Relaxed point defects in Ga27As26N (P1)

Each is one defect in a periodic cell, named by the atoms that it adds and removes. Nearby atoms may have rearranged, and its site needn't be the most stable one. Unless it was free, the lattice is the bulk crystal's, which may come from another functional.

One interstitial N atom (As52Ga54N3, charge +3), loosely relaxed in r2SCAN:
109
Lattice="-13.7637 0.0011 0.0001 -5.7343 13.1321 0.0014 -1.1463 -5.314 -13.2642" pbc="T T T"
Ga -8.027 -5.292 -13.234
As -13.784 5.425 -12.854
As -6.884 5.444 -12.915
Ga -11.472 4.685 -12.782
Ga -18.357 4.657 -12.732
As -4.614 2.245 -12.377
As -11.485 2.271 -12.426
Ga -16.087 1.439 -12.277
Ga -9.194 1.465 -12.339
As -9.179 -0.923 -11.89
Ga -13.805 -1.763 -11.815
As -16.097 -0.941 -11.771
Ga -6.861 -1.741 -11.706
As -13.773 -4.166 -11.42
As -6.89 -4.158 -11.397
Ga -17.197 8.22 -11.269
Ga -10.313 8.235 -11.303
As -17.214 5.798 -10.909
As -10.323 5.809 -10.943
Ga -14.954 4.916 -10.759
Ga -8.045 4.988 -10.816
As -8.031 2.556 -10.512
Ga -12.702 1.773 -10.376
As -15.012 2.489 -10.371
Ga -5.753 1.727 -10.271
As -12.782 -0.609 -9.911
Ga -10.451 -1.305 -9.83
As -5.746 -0.663 -9.794
Ga -3.312 -1.301 -9.501
As -10.322 -3.747 -9.424
As -9.152 9.341 -9.434
Ga -6.888 8.437 -9.325
Ga -13.782 8.48 -9.317
As -13.785 6.048 -8.959
As -6.859 6.013 -8.973
Ga -11.468 5.274 -8.87
Ga -18.314 5.19 -8.822
N -9.481 -0.054 -8.493
Ga -9.261 2.01 -8.502
As -11.545 2.839 -8.517
As -4.538 2.756 -8.442
Ga -16.073 1.66 -8.272
N -2.304 -0.374 -7.967
Ga -14.129 -1.049 -7.874
Ga -6.939 -1.176 -7.696
N -8.932 -0.67 -7.477
As -19.568 9.638 -7.516
Ga -17.256 8.803 -7.382
Ga -10.287 8.762 -7.374
As -12.634 9.526 -7.444
As -10.343 6.347 -7.01
As -17.224 6.37 -7.006
Ga -14.943 5.488 -6.897
Ga -8.056 5.473 -6.921
As -8.089 3.032 -6.577
As -14.947 3.043 -6.539
Ga -12.624 2.322 -6.384
Ga -5.762 2.327 -6.387
Ga -3.251 -0.813 -6.214
As -12.595 -0.102 -6.134
As -5.626 -0.068 -5.986
Ga -10.237 -0.971 -5.906
As -9.129 9.921 -5.588
As -16.047 9.776 -5.51
Ga -13.762 8.967 -5.367
Ga -6.881 9.007 -5.429
As -6.906 6.594 -5.084
As -13.785 6.554 -5.029
Ga -11.471 5.82 -4.916
Ga -4.6 5.836 -4.914
As -11.472 3.411 -4.542
As -4.598 3.427 -4.537
Ga -16.057 2.636 -4.411
Ga -9.18 2.607 -4.427
As -2.257 0.213 -4.172
As -9.129 0.198 -4.069
Ga -13.709 -0.58 -3.997
Ga -6.816 -0.598 -3.912
As -12.614 10.127 -3.551
As -5.735 10.144 -3.595
Ga -10.299 9.395 -3.485
Ga -17.22 9.345 -3.397
As -17.211 6.929 -3.075
As -10.319 6.972 -3.112
Ga -8.043 6.133 -2.976
Ga -14.924 6.126 -2.926
As -8.029 3.733 -2.58
Ga -12.631 2.935 -2.455
As -14.932 3.722 -2.521
Ga -5.735 2.937 -2.435
As -12.607 0.52 -2.111
As -5.711 0.525 -2.054
Ga -10.323 -0.294 -1.964
Ga -3.411 -0.269 -2.046
As -16.056 10.443 -1.575
As -9.17 10.471 -1.615
Ga -13.761 9.647 -1.452
Ga -6.883 9.663 -1.495
As -6.886 7.253 -1.16
As -13.776 7.238 -1.093
Ga -11.473 6.477 -1.013
Ga -4.599 6.467 -0.966
As -11.481 4.063 -0.615
As -4.605 4.059 -0.571
Ga -9.191 3.243 -0.482
Ga -2.316 3.259 -0.412
As -2.286 0.838 -0.153
As -9.171 0.839 -0.126
Ga -13.759 0.04 -0.012

One interstitial N atom (As52Ga54N3, charge -1), loosely relaxed in r2SCAN:
109
Lattice="-13.7637 0.0011 0.0001 -5.7343 13.1321 0.0014 -1.1463 -5.314 -13.2642" pbc="T T T"
Ga -8.047 -5.295 -13.253
As -13.781 5.417 -12.865
As -6.882 5.445 -12.914
Ga -18.348 4.638 -12.802
Ga -11.469 4.657 -12.752
As -11.46 2.242 -12.373
As -4.564 2.238 -12.414
Ga -16.028 1.436 -12.279
Ga -9.17 1.414 -12.222
Ga -13.785 -1.76 -11.802
As -16.069 -0.953 -11.817
Ga -6.872 -1.755 -11.688
As -9.207 -0.969 -11.684
As -13.79 -4.182 -11.442
As -6.903 -4.179 -11.404
Ga -17.236 8.118 -11.338
Ga -10.32 8.213 -11.3
As -17.211 5.713 -10.941
As -10.303 5.781 -10.916
Ga -14.928 4.89 -10.754
Ga -8.014 4.957 -10.814
As -14.924 2.455 -10.356
As -7.993 2.563 -10.436
Ga -12.604 1.7 -10.282
Ga -5.714 1.743 -10.325
As -12.767 -0.692 -9.886
As -5.62 -0.644 -9.893
Ga -10.455 -1.484 -9.551
Ga -3.267 -1.292 -9.546
As -16.106 9.201 -9.482
As -3.421 -3.781 -9.446
Ga -13.791 8.445 -9.306
Ga -6.892 8.445 -9.329
As -6.857 6.031 -8.963
As -13.727 6.005 -8.948
Ga -18.324 5.184 -8.84
Ga -11.417 5.152 -8.824
As -4.527 2.757 -8.453
As -11.34 2.711 -8.445
Ga -16.067 1.672 -8.282
Ga -8.975 1.881 -8.3
N -2.324 -0.363 -7.981
N -8.624 0.022 -8.014
Ga -14.164 -1.04 -7.88
Ga -6.977 -0.92 -7.892
N -9.795 -0.767 -7.922
As -19.576 9.637 -7.511
As -12.705 9.714 -7.526
Ga -17.267 8.754 -7.395
Ga -10.402 8.832 -7.409
As -17.237 6.338 -7.004
As -10.345 6.4 -7.013
Ga -14.947 5.486 -6.903
Ga -8.041 5.59 -6.878
As -14.935 3.046 -6.534
As -7.996 3.194 -6.486
Ga -12.614 2.305 -6.393
Ga -5.715 2.368 -6.356
Ga -10.472 -0.953 -6.16
Ga -3.277 -0.775 -6.214
As -12.78 -0.1 -6.068
As -5.623 -0.04 -6.073
As -9.167 9.945 -5.615
Ga -13.818 9.05 -5.456
As -16.126 9.817 -5.535
Ga -6.905 9.063 -5.417
As -13.788 6.622 -5.063
As -6.89 6.662 -5.025
Ga -11.48 5.846 -4.925
Ga -4.598 5.842 -4.902
As -11.469 3.433 -4.552
As -4.562 3.444 -4.504
Ga -16.025 2.638 -4.383
Ga -9.167 2.628 -4.422
As -9.214 0.188 -4.282
As -2.313 0.216 -4.14
Ga -6.878 -0.573 -4.03
Ga -13.793 -0.557 -3.92
As -12.642 10.151 -3.607
As -5.762 10.158 -3.556
Ga -10.324 9.413 -3.501
Ga -17.232 9.343 -3.434
As -17.216 6.94 -3.057
As -10.315 6.987 -3.108
Ga -14.912 6.15 -2.946
Ga -8.037 6.137 -2.937
As -14.906 3.749 -2.512
As -8.053 3.727 -2.521
Ga -5.754 2.933 -2.435
Ga -12.598 2.956 -2.446
Ga -10.285 -0.257 -2.099
As -12.596 0.541 -2.113
As -5.793 0.51 -2.114
Ga -3.491 -0.278 -2.038
As -16.051 10.475 -1.622
As -9.198 10.456 -1.604
Ga -6.904 9.639 -1.471
Ga -13.759 9.661 -1.487
As -6.9 7.227 -1.073
As -13.745 7.253 -1.11
Ga -4.597 6.435 -0.965
Ga -11.439 6.484 -0.989
As -4.635 4.032 -0.565
As -11.447 4.07 -0.6
Ga -9.148 3.263 -0.363
Ga -2.331 3.253 -0.412
As -9.192 0.823 -0.166
As -2.316 0.825 -0.174
Ga -13.769 0.034 -0.032

One interstitial N atom (As52Ga54N3, charge -3), loosely relaxed in r2SCAN:
109
Lattice="-13.7637 0.0011 0.0001 -5.7343 13.1321 0.0014 -1.1463 -5.314 -13.2642" pbc="T T T"
Ga -7.968 -5.277 -13.231
As -6.832 5.308 -12.976
As -13.807 5.412 -12.896
Ga -7.111 7.753 -12.851
Ga -18.309 4.619 -12.79
Ga -11.527 4.594 -12.778
As -11.473 2.194 -12.399
As -4.572 2.22 -12.368
Ga -16.046 1.395 -12.251
Ga -9.138 1.458 -12.193
As -16.046 -0.979 -11.753
As -9.159 -0.949 -11.76
Ga -6.848 -1.814 -11.722
Ga -13.678 -1.708 -11.735
As -6.724 -4.232 -11.414
As -13.602 -4.082 -11.437
Ga -9.924 8.058 -11.296
Ga -17.103 8.23 -11.312
N -8.068 7.391 -11.133
As -10.501 5.667 -10.913
As -17.203 5.778 -10.918
Ga -14.942 4.902 -10.767
Ga -8.076 5.419 -10.845
As -14.942 2.464 -10.356
Ga -12.619 1.748 -10.281
Ga -5.845 1.773 -10.305
As -8.107 2.631 -10.344
As -5.778 -0.612 -9.856
As -12.62 -0.631 -9.811
Ga -7.088 8.266 -9.646
Ga -10.199 -1.312 -9.519
Ga -3.358 -1.242 -9.474
Ga -13.716 8.443 -9.37
As -15.989 9.332 -9.42
As -3.49 -3.642 -9.345
As -13.768 6.011 -8.941
Ga -18.265 5.151 -8.791
Ga -11.482 5.155 -8.797
As -6.773 5.925 -8.836
As -4.523 2.721 -8.455
As -11.419 2.739 -8.408
Ga -16.057 1.672 -8.268
Ga -9.162 1.656 -8.331
N -9.206 -0.381 -7.983
N -2.301 -0.342 -7.972
Ga -14.142 -1.103 -7.872
Ga -7.251 -1.032 -7.898
As -19.653 9.551 -7.661
As -12.7 9.645 -7.508
Ga -17.309 8.825 -7.421
Ga -10.377 8.854 -7.353
As -17.215 6.388 -6.984
As -10.335 6.388 -7.021
Ga -14.953 5.514 -6.887
Ga -8.056 5.456 -6.871
As -8.086 3.02 -6.513
As -14.951 3.07 -6.524
Ga -12.641 2.309 -6.357
Ga -5.756 2.331 -6.38
Ga -10.228 -0.801 -6.259
Ga -3.314 -0.792 -6.256
As -12.649 -0.11 -6.128
As -5.754 -0.092 -6.133
As -16.079 9.925 -5.617
As -9.155 9.944 -5.569
Ga -13.82 9.037 -5.454
Ga -6.89 9.032 -5.518
As -13.776 6.624 -5.055
As -6.92 6.613 -5.034
Ga -11.463 5.843 -4.929
Ga -4.611 5.845 -4.912
As -11.473 3.426 -4.518
As -4.591 3.433 -4.53
Ga -16.048 2.64 -4.387
Ga -9.173 2.605 -4.383
As -9.215 0.182 -4.199
As -2.275 0.209 -4.239
Ga -6.889 -0.577 -4.007
Ga -13.695 -0.556 -3.948
As -12.631 10.141 -3.61
As -5.777 10.141 -3.64
Ga -17.228 9.414 -3.495
Ga -10.301 9.42 -3.469
As -17.205 6.985 -3.096
As -10.316 6.986 -3.103
Ga -14.911 6.156 -2.952
Ga -8.037 6.131 -2.927
As -8.039 3.728 -2.52
As -14.902 3.764 -2.535
Ga -12.617 2.865 -2.424
Ga -5.729 2.938 -2.429
Ga -3.463 -0.265 -2.142
As -5.764 0.507 -2.141
Ga -10.385 -0.259 -2.049
As -12.703 0.474 -1.977
As -16.053 10.461 -1.634
As -9.178 10.474 -1.593
Ga -6.88 9.62 -1.533
Ga -13.772 9.661 -1.507
As -13.769 7.25 -1.094
As -6.906 7.231 -1.085
Ga -11.463 6.454 -1.008
Ga -4.59 6.494 -0.981
As -11.459 4.06 -0.617
As -4.601 4.085 -0.582
Ga -9.162 3.246 -0.382
Ga -2.303 3.283 -0.432
As -2.371 0.89 -0.332
As -9.124 0.812 -0.191

One interstitial N atom (As52Ga54N3, charge -2, atomic moments summing to 0.7 μB), loosely relaxed in r2SCAN:
109
Lattice="-13.7637 0.0011 0.0001 -5.7343 13.1321 0.0014 -1.1463 -5.314 -13.2642" pbc="T T T"
Ga -7.981 -5.274 -13.228
As -6.826 5.295 -12.983
As -13.78 5.419 -12.88
Ga -7.15 7.716 -12.915
Ga -18.295 4.617 -12.799
Ga -11.481 4.627 -12.8
As -11.457 2.222 -12.398
As -4.575 2.221 -12.377
Ga -16.049 1.403 -12.255
Ga -9.132 1.46 -12.197
As -16.073 -0.97 -11.751
As -9.152 -0.948 -11.756
Ga -6.837 -1.797 -11.726
Ga -13.734 -1.731 -11.73
As -6.742 -4.217 -11.413
As -13.699 -4.139 -11.432
Ga -17.156 8.192 -11.306
Ga -9.963 8.156 -11.299
N -8.088 7.389 -11.107
As -10.41 5.724 -10.926
As -17.199 5.755 -10.915
Ga -14.928 4.892 -10.766
Ga -7.994 5.355 -10.825
As -14.939 2.458 -10.36
Ga -12.622 1.733 -10.304
Ga -5.824 1.776 -10.307
As -8.09 2.617 -10.343
As -5.778 -0.609 -9.851
As -12.629 -0.653 -9.827
Ga -10.2 -1.313 -9.523
Ga -3.359 -1.224 -9.467
Ga -7.106 8.262 -9.536
Ga -13.731 8.439 -9.372
As -16.013 9.327 -9.442
As -3.496 -3.628 -9.33
As -13.74 6.007 -8.953
Ga -18.246 5.14 -8.784
Ga -11.433 5.182 -8.803
As -6.756 5.916 -8.813
As -4.517 2.716 -8.45
As -11.413 2.746 -8.445
Ga -16.05 1.676 -8.266
Ga -9.164 1.657 -8.329
N -9.21 -0.381 -7.987
N -2.302 -0.339 -7.968
Ga -14.141 -1.089 -7.875
Ga -7.255 -1.03 -7.896
As -19.647 9.56 -7.647
As -12.713 9.646 -7.516
Ga -17.301 8.813 -7.428
Ga -10.393 8.857 -7.345
As -17.202 6.384 -6.986
As -10.322 6.394 -7.005
Ga -8.055 5.443 -6.854
Ga -14.936 5.51 -6.895
As -8.085 3.011 -6.509
As -14.945 3.07 -6.528
Ga -12.633 2.32 -6.378
Ga -5.754 2.325 -6.378
Ga -10.229 -0.802 -6.263
Ga -3.32 -0.789 -6.252
As -12.647 -0.1 -6.132
As -5.761 -0.096 -6.128
As -16.085 9.925 -5.621
As -9.159 9.944 -5.57
Ga -13.825 9.037 -5.456
Ga -6.898 9.024 -5.511
As -13.772 6.625 -5.061
As -6.913 6.609 -5.03
Ga -11.465 5.839 -4.92
Ga -4.602 5.843 -4.912
As -11.476 3.422 -4.524
As -4.592 3.432 -4.532
Ga -16.048 2.647 -4.39
Ga -9.179 2.603 -4.381
As -9.225 0.182 -4.199
As -2.282 0.216 -4.238
Ga -6.902 -0.581 -4.004
Ga -13.703 -0.549 -3.956
As -12.64 10.138 -3.608
As -5.766 10.145 -3.648
Ga -17.219 9.408 -3.496
Ga -10.314 9.412 -3.476
As -17.193 6.982 -3.1
As -10.316 6.98 -3.097
Ga -14.9 6.158 -2.955
Ga -8.039 6.124 -2.925
As -8.046 3.723 -2.516
As -14.9 3.767 -2.537
Ga -12.616 2.873 -2.424
Ga -5.736 2.939 -2.433
Ga -3.476 -0.262 -2.146
As -5.779 0.509 -2.139
Ga -10.386 -0.26 -2.045
As -12.704 0.48 -1.989
As -16.04 10.461 -1.636
As -9.166 10.478 -1.618
Ga -6.879 9.612 -1.55
Ga -13.756 9.66 -1.493
As -13.764 7.25 -1.092
As -6.904 7.228 -1.089
Ga -11.459 6.458 -0.993
Ga -4.588 6.495 -0.991
As -11.469 4.05 -0.59
As -4.604 4.088 -0.591
Ga -9.165 3.249 -0.374
Ga -2.306 3.299 -0.44
As -2.386 0.902 -0.334
As -9.15 0.815 -0.172

One interstitial As atom (As53Ga54N2, charge +1), loosely relaxed in r2SCAN:
109
Lattice="-13.7637 0.0011 0.0001 -5.7343 13.1321 0.0014 -1.1463 -5.314 -13.2642" pbc="T T T"
As -6.888 5.51 -12.975
As -13.805 5.447 -12.892
Ga -18.377 4.68 -12.774
Ga -11.498 4.702 -12.836
Ga -9.189 1.469 -12.492
As -11.52 2.295 -12.481
As -4.689 2.261 -12.395
Ga -16.159 1.444 -12.318
As -16.067 -0.922 -11.77
Ga -13.73 -1.7 -11.736
Ga -6.854 -1.72 -11.736
As -9.155 -0.883 -11.749
As -13.775 -4.128 -11.438
As -6.909 -4.135 -11.427
Ga -17.207 8.246 -11.297
Ga -10.323 8.284 -11.347
As -10.355 5.864 -11.005
Ga -8.062 5.118 -10.9
As -17.237 5.811 -10.936
Ga -14.983 4.932 -10.806
As -8.012 2.701 -10.702
Ga -12.824 1.795 -10.435
As -15.109 2.504 -10.421
Ga -5.782 1.72 -10.251
As -5.775 -0.667 -9.796
As -12.633 -0.582 -9.835
As -9.98 1.759 -9.637
As -3.425 -3.77 -9.459
Ga -3.325 -1.277 -9.518
As -10.334 -3.724 -9.438
Ga -10.161 -1.22 -9.44
Ga -13.829 8.487 -9.35
Ga -6.894 8.467 -9.345
As -6.871 6.031 -9.013
As -13.842 6.087 -9.003
Ga -18.334 5.2 -8.854
Ga -11.517 5.433 -8.93
As -11.736 3.05 -8.592
As -4.564 2.769 -8.426
Ga -16.092 1.679 -8.286
N -2.318 -0.351 -7.988
Ga -14.129 -1.012 -7.905
Ga -7.124 -1.242 -7.77
N -9.079 -0.698 -7.726
Ga -8.892 1.259 -7.662
As -12.642 9.499 -7.49
As -19.567 9.658 -7.539
Ga -17.262 8.79 -7.413
Ga -10.307 8.777 -7.4
Ga -8.084 5.477 -6.991
As -17.248 6.361 -7.023
As -10.342 6.366 -7.037
Ga -14.964 5.5 -6.927
As -14.923 3.054 -6.56
Ga -12.586 2.326 -6.371
As -7.983 3.062 -6.358
Ga -5.675 2.298 -6.315
Ga -3.286 -0.796 -6.238
As -12.581 -0.096 -6.158
Ga -10.205 -0.999 -6.075
As -5.701 -0.121 -6.083
As -9.149 9.937 -5.618
Ga -6.901 9.028 -5.465
As -16.066 9.787 -5.546
Ga -13.78 8.972 -5.413
As -13.798 6.565 -5.063
As -6.921 6.591 -5.143
Ga -11.486 5.839 -4.95
Ga -4.611 5.842 -4.926
As -11.441 3.442 -4.534
As -4.541 3.439 -4.503
Ga -16.001 2.65 -4.397
Ga -9.17 2.606 -4.269
As -2.263 0.227 -4.213
As -9.167 0.173 -4.134
Ga -6.837 -0.587 -3.958
Ga -13.705 -0.543 -4.019
As -12.638 10.137 -3.593
As -5.746 10.173 -3.632
Ga -10.321 9.414 -3.518
Ga -17.23 9.37 -3.446
As -10.338 6.99 -3.153
Ga -8.067 6.134 -3.053
As -17.222 6.961 -3.094
Ga -14.938 6.142 -2.96
As -14.897 3.755 -2.519
As -8.014 3.763 -2.474
Ga -5.713 2.95 -2.417
Ga -12.596 2.974 -2.436
Ga -3.418 -0.245 -2.079
As -5.728 0.531 -2.103
As -12.597 0.561 -2.145
Ga -10.318 -0.273 -2.003
As -9.186 10.496 -1.657
As -16.07 10.459 -1.603
Ga -13.775 9.663 -1.489
Ga -6.895 9.701 -1.543
As -6.893 7.275 -1.276
Ga -11.503 6.501 -1.056
As -13.813 7.26 -1.121
Ga -4.62 6.472 -1.013
As -11.461 4.1 -0.589
As -4.583 4.08 -0.573
Ga -9.167 3.295 -0.356
Ga -2.284 3.284 -0.406
As -2.291 0.87 -0.197
Ga -13.749 0.102 -0.053
As -9.18 0.865 -0.147
Ga -6.891 0.045 -0.003

One interstitial As atom (As53Ga54N2, charge +3), loosely relaxed in r2SCAN:
109
Lattice="-13.7637 0.0011 0.0001 -5.7343 13.1321 0.0014 -1.1463 -5.314 -13.2642" pbc="T T T"
As -6.823 5.463 -13.025
As -13.791 5.423 -12.873
Ga -18.307 4.644 -12.796
Ga -11.494 4.645 -12.805
As -11.482 2.248 -12.426
As -4.592 2.242 -12.386
Ga -16.052 1.423 -12.258
Ga -9.221 1.419 -12.287
As -16.056 -0.953 -11.761
As -9.176 -0.953 -11.75
Ga -13.732 -1.739 -11.731
Ga -6.849 -1.747 -11.739
As -13.766 -4.176 -11.425
As -6.899 -4.18 -11.427
Ga -17.195 8.198 -11.326
Ga -10.307 8.26 -11.314
Ga -7.94 5.018 -10.978
As -17.222 5.774 -10.939
As -10.329 5.769 -10.933
Ga -14.976 4.868 -10.804
Ga -12.632 1.704 -10.374
As -14.935 2.456 -10.354
Ga -5.684 1.712 -10.27
As -8.056 2.451 -10.35
As -12.625 -0.659 -9.827
As -5.754 -0.673 -9.829
As -3.423 -3.775 -9.452
Ga -10.225 -1.369 -9.524
Ga -3.314 -1.28 -9.519
As -16.067 9.311 -9.445
Ga -13.794 8.476 -9.34
Ga -6.902 8.476 -9.34
As -13.916 6.057 -8.968
Ga -11.664 5.327 -8.856
As -6.851 6.001 -8.947
Ga -18.276 5.171 -8.833
As -9.175 4.211 -8.689
As -11.413 2.729 -8.452
As -4.489 2.751 -8.45
Ga -16.035 1.652 -8.276
Ga -9.187 1.427 -8.234
N -9.196 -0.523 -7.959
N -2.315 -0.373 -7.983
Ga -7.215 -1.109 -7.868
Ga -14.136 -1.031 -7.889
As -19.562 9.638 -7.525
As -12.69 9.589 -7.501
Ga -17.253 8.787 -7.394
Ga -10.353 8.834 -7.418
As -17.268 6.37 -6.984
As -10.361 6.363 -6.995
Ga -14.999 5.483 -6.861
Ga -7.967 5.663 -6.725
As -14.946 3.045 -6.531
As -8.068 3.032 -6.523
Ga -5.693 2.311 -6.4
Ga -3.328 -0.796 -6.254
Ga -12.639 2.324 -6.311
Ga -10.223 -0.869 -6.21
As -12.627 -0.101 -6.144
As -5.756 -0.1 -6.132
As -16.056 9.888 -5.6
As -9.173 9.932 -5.606
Ga -13.802 9.007 -5.42
Ga -6.902 9.097 -5.44
As -13.807 6.596 -5.046
Ga -11.51 5.83 -4.879
Ga -4.575 5.828 -4.875
As -6.848 6.704 -4.913
As -11.492 3.438 -4.497
As -4.596 3.424 -4.529
Ga -16.045 2.623 -4.384
Ga -9.222 2.629 -4.343
As -9.169 0.205 -4.217
As -2.299 0.201 -4.209
Ga -6.851 -0.579 -3.992
Ga -13.74 -0.549 -3.994
As -12.638 10.145 -3.6
As -5.733 10.179 -3.602
Ga -17.198 9.398 -3.485
Ga -10.332 9.41 -3.496
As -17.19 6.983 -3.078
As -10.335 6.989 -3.098
Ga -14.919 6.136 -2.92
Ga -8.072 6.145 -2.875
As -14.932 3.738 -2.508
As -8.028 3.742 -2.519
Ga -12.637 2.949 -2.401
Ga -5.73 2.929 -2.426
Ga -10.309 -0.266 -2.063
Ga -3.44 -0.275 -2.071
As -12.607 0.538 -2.135
As -5.744 0.512 -2.115
As -16.038 10.471 -1.631
As -9.182 10.466 -1.623
Ga -6.903 9.646 -1.538
Ga -13.754 9.653 -1.493
As -13.777 7.252 -1.09
As -6.87 7.258 -1.069
Ga -11.492 6.459 -1.005
Ga -4.571 6.456 -0.983
As -11.466 4.061 -0.577
As -4.588 4.052 -0.581
Ga -9.172 3.253 -0.395
Ga -2.294 3.251 -0.384
As -9.176 0.829 -0.174
As -2.295 0.817 -0.181
Ga -6.887 0.017 -0.011
Ga -13.749 0.079 -0.037

One interstitial As atom (As53Ga54N2, charge -1), loosely relaxed in r2SCAN:
109
Lattice="-13.7637 0.0011 0.0001 -5.7343 13.1321 0.0014 -1.1463 -5.314 -13.2642" pbc="T T T"
Ga -13.755 7.835 -13.217
As -6.877 5.492 -12.935
Ga -11.473 4.674 -12.761
As -13.789 5.415 -12.848
Ga -18.364 4.654 -12.725
As -4.632 2.228 -12.366
As -11.482 2.26 -12.404
Ga -16.1 1.431 -12.283
Ga -9.174 1.452 -12.345
As -9.196 -0.947 -11.964
Ga -13.807 -1.737 -11.805
As -16.105 -0.954 -11.805
Ga -6.891 -1.756 -11.717
As -6.893 -4.165 -11.378
As -13.766 -4.149 -11.409
Ga -10.31 8.238 -11.282
Ga -17.179 8.268 -11.201
Ga -8.018 5.029 -10.856
As -17.22 5.813 -10.898
As -10.325 5.819 -10.926
Ga -14.973 4.91 -10.754
As -8.009 2.638 -10.579
Ga -12.723 1.766 -10.356
As -15.027 2.48 -10.381
Ga -5.782 1.709 -10.264
As -12.791 -0.621 -9.917
Ga -10.403 -1.17 -9.839
As -5.705 -0.69 -9.829
Ga -3.302 -1.302 -9.519
As -10.312 -3.649 -9.379
As -9.132 9.337 -9.415
Ga -6.872 8.44 -9.314
Ga -13.816 8.494 -9.299
As -6.861 6.018 -8.966
As -13.822 6.079 -8.963
N -9.476 0.163 -8.899
Ga -11.515 5.318 -8.852
Ga -18.329 5.183 -8.826
Ga -9.395 2.055 -8.716
As -11.623 2.926 -8.527
As -4.558 2.738 -8.442
Ga -16.092 1.656 -8.279
N -2.301 -0.378 -7.969
Ga -14.126 -1.042 -7.88
Ga -6.754 -1.35 -7.72
As -19.556 9.643 -7.502
Ga -10.241 8.675 -7.351
Ga -17.241 8.813 -7.36
As -12.544 9.405 -7.445
As -8.753 -0.198 -7.237
As -10.285 6.294 -6.995
As -17.246 6.37 -7
Ga -8.018 5.402 -6.895
Ga -14.972 5.482 -6.899
As -8.131 2.97 -6.693
As -14.968 3.032 -6.535
Ga -5.815 2.236 -6.414
Ga -12.64 2.318 -6.389
Ga -3.192 -0.805 -6.169
As -12.669 -0.105 -6.087
As -5.53 -0.147 -6.001
Ga -10.397 -1.045 -5.774
As -9.112 9.911 -5.584
Ga -13.775 8.975 -5.39
Ga -6.868 9.018 -5.414
As -16.098 9.714 -5.425
As -6.893 6.607 -5.082
As -13.794 6.555 -5.038
Ga -11.474 5.815 -4.926
Ga -4.608 5.806 -4.905
As -11.468 3.406 -4.561
As -4.636 3.386 -4.564
Ga -9.181 2.539 -4.521
Ga -2.316 2.621 -4.401
As -2.233 0.204 -4.124
As -9.193 0.157 -3.974
Ga -13.706 -0.56 -3.933
Ga -6.843 -0.601 -3.95
As -12.622 10.122 -3.565
As -5.729 10.15 -3.569
Ga -10.303 9.394 -3.488
Ga -17.236 9.277 -3.349
As -10.324 6.969 -3.111
Ga -8.044 6.118 -3.001
As -17.226 6.875 -3.034
Ga -14.92 6.107 -2.927
As -8.067 3.699 -2.66
Ga -12.614 2.94 -2.464
Ga -5.77 2.924 -2.453
As -14.931 3.712 -2.525
As -12.568 0.538 -2.087
As -5.745 0.506 -2.069
Ga -3.437 -0.276 -2.028
Ga -10.281 -0.282 -1.867
As -9.182 10.461 -1.603
Ga -13.763 9.643 -1.458
Ga -6.885 9.663 -1.49
As -16.062 10.432 -1.548
As -6.903 7.245 -1.171
As -13.774 7.235 -1.096
Ga -11.465 6.473 -1
Ga -4.623 6.43 -0.95
As -4.641 4.027 -0.578
As -11.473 4.059 -0.623
Ga -9.167 3.243 -0.538
Ga -2.341 3.252 -0.417
As -2.298 0.839 -0.149
As -9.155 0.85 -0.052
Ga -13.744 0.076 -0.016
